Relaxed structures from a DFT study of EtCp adsorbed on Rh(111)

They can include metastable forms and reference structures, such as a clean host or a free molecule. Learned potentials proposed many of the starting structures, and made any amorphous part.

A slab (C7H9Rh64), relaxed in rev-vdW-DF2 with the first 32 atoms held:
80
Lattice="10.7803 0 0 -5.3901 9.336 0 0 0 25" pbc="T T F"
Rh 0 1.556 6
Rh 2.695 1.556 6
Rh 5.39 1.556 6
Rh 8.085 1.556 6
Rh -1.347 3.89 6
Rh 1.347 3.89 6
Rh 4.043 3.89 6
Rh 6.738 3.89 6
Rh -2.695 6.224 6
Rh 0 6.224 6
Rh 2.695 6.224 6
Rh 5.39 6.224 6
Rh -4.043 8.558 6
Rh -1.348 8.558 6
Rh 1.348 8.558 6
Rh 4.043 8.558 6
Rh 1.347 0.778 8.2
Rh 4.043 0.778 8.2
Rh 6.738 0.778 8.2
Rh 9.433 0.778 8.2
Rh 0 3.112 8.2
Rh 2.695 3.112 8.2
Rh 5.39 3.112 8.2
Rh 8.085 3.112 8.2
Rh -1.347 5.446 8.2
Rh 1.347 5.446 8.2
Rh 4.043 5.446 8.2
Rh 6.738 5.446 8.2
Rh -2.695 7.78 8.2
Rh 0 7.78 8.2
Rh 2.695 7.78 8.2
Rh 5.39 7.78 8.2
Rh 2.688 0.003 10.362
Rh 5.384 0.015 10.362
Rh 8.08 0.006 10.364
Rh 1.347 2.34 10.36
Rh 9.423 2.34 10.358
Rh 4.043 2.351 10.375
Rh 6.73 2.361 10.387
Rh -0.008 4.668 10.366
Rh 2.705 4.668 10.372
Rh 5.385 4.671 10.387
Rh 8.061 4.665 10.381
Rh -1.366 6.997 10.367
Rh 1.354 6.997 10.36
Rh 4.053 6.993 10.379
Rh 6.721 6.992 10.379
Rh 5.385 9.335 10.359
Rh 5.381 1.526 12.518
Rh -0.002 1.562 12.524
Rh 2.677 1.556 12.526
Rh 8.097 1.552 12.529
Rh -1.34 3.888 12.525
Rh 1.326 3.892 12.528
Rh -2.675 6.242 12.514
Rh -0.008 6.231 12.527
Rh 2.653 6.252 12.518
Rh -4.048 8.583 12.522
Rh -1.355 8.559 12.527
Rh 1.335 8.558 12.522
Rh 4.032 8.584 12.522
Rh 4.017 3.885 12.605
Rh 6.736 3.877 12.732
Rh 5.377 6.251 12.682
C 4.506 4.214 14.636
C 4.682 5.68 14.678
C 6.087 5.979 14.72
H 8.066 1.78 14.835
C 5.865 3.621 14.764
C 6.821 4.698 14.756
H 5.512 1.495 14.864
H 3.901 6.352 15.041
H 6.514 6.904 15.112
H 3.676 3.756 15.187
H 7.831 4.626 15.163
C 6.03 2.288 15.452
C 7.454 1.853 15.76
H 7.464 0.862 16.233
H 5.453 2.348 16.397
H 7.965 2.563 16.428

A slab (C7H9Rh64), relaxed in rev-vdW-DF2 with the first 32 atoms held:
80
Lattice="10.7803 0 0 -5.3901 9.336 0 0 0 25" pbc="T T F"
Rh 0 1.556 6
Rh 2.695 1.556 6
Rh 5.39 1.556 6
Rh 8.085 1.556 6
Rh -1.347 3.89 6
Rh 1.347 3.89 6
Rh 4.043 3.89 6
Rh 6.738 3.89 6
Rh -2.695 6.224 6
Rh 0 6.224 6
Rh 2.695 6.224 6
Rh 5.39 6.224 6
Rh -4.043 8.558 6
Rh -1.348 8.558 6
Rh 1.348 8.558 6
Rh 4.043 8.558 6
Rh 1.347 0.778 8.2
Rh 4.043 0.778 8.2
Rh 6.738 0.778 8.2
Rh 9.433 0.778 8.2
Rh 0 3.112 8.2
Rh 2.695 3.112 8.2
Rh 5.39 3.112 8.2
Rh 8.085 3.112 8.2
Rh -1.347 5.446 8.2
Rh 1.347 5.446 8.2
Rh 4.043 5.446 8.2
Rh 6.738 5.446 8.2
Rh -2.695 7.78 8.2
Rh 0 7.78 8.2
Rh 2.695 7.78 8.2
Rh 5.39 7.78 8.2
Rh 5.385 0.007 10.361
Rh 1.337 2.33 10.36
Rh 4.037 2.339 10.36
Rh 6.734 2.337 10.362
Rh 9.432 2.331 10.361
Rh -0.006 4.674 10.36
Rh 2.693 4.681 10.364
Rh 5.384 4.686 10.372
Rh 8.075 4.68 10.364
Rh -1.359 7.01 10.359
Rh 1.347 7.01 10.359
Rh 4.048 7.016 10.388
Rh 6.721 7.013 10.38
Rh -2.719 9.329 10.387
Rh 2.71 9.328 10.39
Rh 5.386 9.329 10.384
Rh -0.013 1.602 12.518
Rh 2.702 1.581 12.519
Rh 5.379 1.57 12.53
Rh 8.057 1.582 12.524
Rh -1.357 3.901 12.525
Rh 1.338 3.897 12.527
Rh 4.033 3.893 12.523
Rh 6.73 3.893 12.525
Rh -2.674 6.214 12.523
Rh -0.014 6.231 12.523
Rh 2.655 6.211 12.519
Rh -1.339 8.571 12.526
Rh 1.317 8.576 12.524
Rh 5.382 6.218 12.599
Rh -4.023 8.578 12.691
Rh 4.006 8.58 12.713
C 5.362 6.833 14.634
C -4.221 7.695 14.689
C 4.187 7.736 14.737
C -4.636 9.07 14.717
C 4.667 9.093 14.731
H 2.536 6.359 14.925
H 1.354 0.551 15.12
H 9.494 0.598 15.141
H -3.258 7.335 15.057
H 5.358 5.876 15.17
H 2.125 8.055 15.239
C 2.908 7.295 15.4
C 3.102 7.046 16.903
H 3.842 6.253 17.085
H 2.153 6.738 17.364
H 3.45 7.96 17.407

A slab (C7H9Rh64), relaxed in rev-vdW-DF2 with the first 32 atoms held:
80
Lattice="10.7803 0 0 -5.3901 9.336 0 0 0 25" pbc="T T F"
Rh 0 1.556 6
Rh 2.695 1.556 6
Rh 5.39 1.556 6
Rh 8.085 1.556 6
Rh -1.347 3.89 6
Rh 1.347 3.89 6
Rh 4.043 3.89 6
Rh 6.738 3.89 6
Rh -2.695 6.224 6
Rh 0 6.224 6
Rh 2.695 6.224 6
Rh 5.39 6.224 6
Rh -4.043 8.558 6
Rh -1.348 8.558 6
Rh 1.348 8.558 6
Rh 4.043 8.558 6
Rh 1.347 0.778 8.2
Rh 4.043 0.778 8.2
Rh 6.738 0.778 8.2
Rh 9.433 0.778 8.2
Rh 0 3.112 8.2
Rh 2.695 3.112 8.2
Rh 5.39 3.112 8.2
Rh 8.085 3.112 8.2
Rh -1.347 5.446 8.2
Rh 1.347 5.446 8.2
Rh 4.043 5.446 8.2
Rh 6.738 5.446 8.2
Rh -2.695 7.78 8.2
Rh 0 7.78 8.2
Rh 2.695 7.78 8.2
Rh 5.39 7.78 8.2
Rh 1.343 2.332 10.36
Rh 4.035 2.337 10.363
Rh 9.428 2.337 10.364
Rh 6.732 2.35 10.364
Rh -2.702 4.689 10.381
Rh -0.009 4.674 10.359
Rh 2.694 4.675 10.363
Rh 5.39 4.688 10.377
Rh -1.37 7 10.379
Rh 1.341 7.003 10.367
Rh 4.056 7.002 10.375
Rh 6.733 7.005 10.385
Rh -5.38 9.327 10.379
Rh -2.713 9.325 10.383
Rh -0.017 9.333 10.364
Rh 2.703 9.332 10.362
Rh -0.011 1.581 12.526
Rh 2.689 1.579 12.524
Rh 5.385 1.56 12.527
Rh 8.073 1.561 12.528
Rh -1.338 3.884 12.527
Rh 1.341 3.893 12.524
Rh 4.03 3.884 12.525
Rh 6.734 3.861 12.517
Rh 0.008 6.22 12.523
Rh 2.674 6.225 12.531
Rh -1.325 8.579 12.513
Rh 1.339 8.569 12.524
Rh 4.002 8.59 12.517
Rh 5.36 6.216 12.621
Rh -2.69 6.213 12.681
Rh -4.063 8.582 12.693
C 7.207 5.925 14.664
C 5.827 6.488 14.674
C -2.61 6.992 14.709
C 6.023 7.964 14.691
C -3.353 8.268 14.72
H 2.887 6.207 14.77
H 7.401 4.921 15.05
H -1.603 6.899 15.117
H 5.257 8.642 15.073
H -2.929 9.188 15.126
H 4.809 4.76 15.435
C 4.854 5.842 15.653
C 3.446 6.416 15.71
H 3.433 7.506 15.857
H 2.869 5.952 16.523
H 5.311 5.934 16.66

A slab (C7H9Rh64), relaxed in rev-vdW-DF2 with the first 32 atoms held:
80
Lattice="10.7803 0 0 -5.3901 9.336 0 0 0 25" pbc="T T F"
Rh 0 1.556 6
Rh 2.695 1.556 6
Rh 5.39 1.556 6
Rh 8.085 1.556 6
Rh -1.347 3.89 6
Rh 1.347 3.89 6
Rh 4.043 3.89 6
Rh 6.738 3.89 6
Rh -2.695 6.224 6
Rh 0 6.224 6
Rh 2.695 6.224 6
Rh 5.39 6.224 6
Rh -4.043 8.558 6
Rh -1.348 8.558 6
Rh 1.348 8.558 6
Rh 4.043 8.558 6
Rh 1.347 0.778 8.2
Rh 4.043 0.778 8.2
Rh 6.738 0.778 8.2
Rh 9.433 0.778 8.2
Rh 0 3.112 8.2
Rh 2.695 3.112 8.2
Rh 5.39 3.112 8.2
Rh 8.085 3.112 8.2
Rh -1.347 5.446 8.2
Rh 1.347 5.446 8.2
Rh 4.043 5.446 8.2
Rh 6.738 5.446 8.2
Rh -2.695 7.78 8.2
Rh 0 7.78 8.2
Rh 2.695 7.78 8.2
Rh 5.39 7.78 8.2
Rh 0.008 0.007 10.392
Rh 2.68 0.009 10.384
Rh 5.375 0.002 10.359
Rh 8.088 0.003 10.36
Rh -1.336 2.328 10.372
Rh 1.34 2.323 10.382
Rh 4.021 2.327 10.383
Rh 6.735 2.337 10.361
Rh 0.001 4.663 10.363
Rh 2.69 4.663 10.358
Rh 5.388 4.672 10.361
Rh 8.082 4.671 10.363
Rh -4.048 7.029 10.393
Rh -1.357 7.011 10.36
Rh 1.343 7.004 10.357
Rh 4.044 7.009 10.36
Rh 5.413 1.569 12.516
Rh 8.074 1.564 12.521
Rh -1.356 3.896 12.528
Rh 1.335 3.927 12.521
Rh 4.051 3.909 12.523
Rh 6.735 3.891 12.53
Rh -2.695 6.202 12.523
Rh -0.005 6.224 12.524
Rh 2.687 6.218 12.523
Rh 5.38 6.213 12.525
Rh -1.321 8.536 12.52
Rh 4.005 8.545 12.523
Rh 1.334 8.559 12.515
Rh -0.018 1.555 12.628
Rh 2.72 1.582 12.665
Rh -4.046 8.53 12.736
C 2.895 0.861 14.687
C 0.549 1.231 14.664
C 1.877 1.876 14.675
H 3.362 8.359 14.657
C -3.174 8.886 14.706
C -4.599 9.104 14.791
H 2.026 2.899 15.026
H 3.903 1.001 15.081
H -2.692 7.999 15.125
H -0.275 1.697 15.216
H 5.495 7.147 15.345
C 5.318 8.196 15.64
C 3.827 8.494 15.661
H 8.998 0.187 15.981
H 3.301 7.802 16.334
H 5.706 8.291 16.674

A slab (C7H9Rh64), relaxed in rev-vdW-DF2 with the first 32 atoms held:
80
Lattice="10.7803 0 0 -5.3901 9.336 0 0 0 25" pbc="T T F"
Rh 0 1.556 6
Rh 2.695 1.556 6
Rh 5.39 1.556 6
Rh 8.085 1.556 6
Rh -1.347 3.89 6
Rh 1.347 3.89 6
Rh 4.043 3.89 6
Rh 6.738 3.89 6
Rh -2.695 6.224 6
Rh 0 6.224 6
Rh 2.695 6.224 6
Rh 5.39 6.224 6
Rh -4.043 8.558 6
Rh -1.348 8.558 6
Rh 1.348 8.558 6
Rh 4.043 8.558 6
Rh 1.347 0.778 8.2
Rh 4.043 0.778 8.2
Rh 6.738 0.778 8.2
Rh 9.433 0.778 8.2
Rh 0 3.112 8.2
Rh 2.695 3.112 8.2
Rh 5.39 3.112 8.2
Rh 8.085 3.112 8.2
Rh -1.347 5.446 8.2
Rh 1.347 5.446 8.2
Rh 4.043 5.446 8.2
Rh 6.738 5.446 8.2
Rh -2.695 7.78 8.2
Rh 0 7.78 8.2
Rh 2.695 7.78 8.2
Rh 5.39 7.78 8.2
Rh 5.384 0.002 10.384
Rh 10.774 0.001 10.366
Rh 1.355 2.329 10.364
Rh 4.047 2.325 10.371
Rh 6.724 2.324 10.373
Rh 9.417 2.33 10.362
Rh -0.006 4.684 10.365
Rh 2.69 4.674 10.366
Rh 5.385 4.666 10.361
Rh 8.08 4.674 10.362
Rh -4.042 7.006 10.36
Rh -1.346 7.03 10.386
Rh 1.338 7.023 10.379
Rh 4.033 7.007 10.36
Rh -2.684 9.333 10.382
Rh 2.671 9.329 10.387
Rh -0.011 1.564 12.528
Rh 2.648 1.58 12.522
Rh 8.109 1.574 12.516
Rh -1.353 3.892 12.526
Rh 1.339 3.892 12.527
Rh 4.032 3.91 12.526
Rh 6.733 3.905 12.526
Rh -2.711 6.214 12.517
Rh -0.002 6.194 12.511
Rh 2.703 6.218 12.527
Rh 5.381 6.223 12.524
Rh -4.072 8.555 12.528
Rh 4.049 8.552 12.529
Rh 5.389 1.584 12.586
Rh 1.347 8.549 12.703
Rh -1.383 8.565 12.718
C 5.427 1.066 14.626
C 6.555 0.112 14.69
C 4.202 0.251 14.699
C 0.636 8.111 14.735
C -0.849 8.189 14.796
H 3.254 0.666 15.046
H -1.661 6.201 15.002
H -3.652 7.834 15.026
H 7.538 0.394 15.072
H 1.173 7.255 15.149
H 5.481 2.024 15.154
C -1.646 7.155 15.564
C -3.068 7.571 15.928
H -3.595 6.744 16.424
H -1.081 6.937 16.492
H -3.078 8.438 16.606
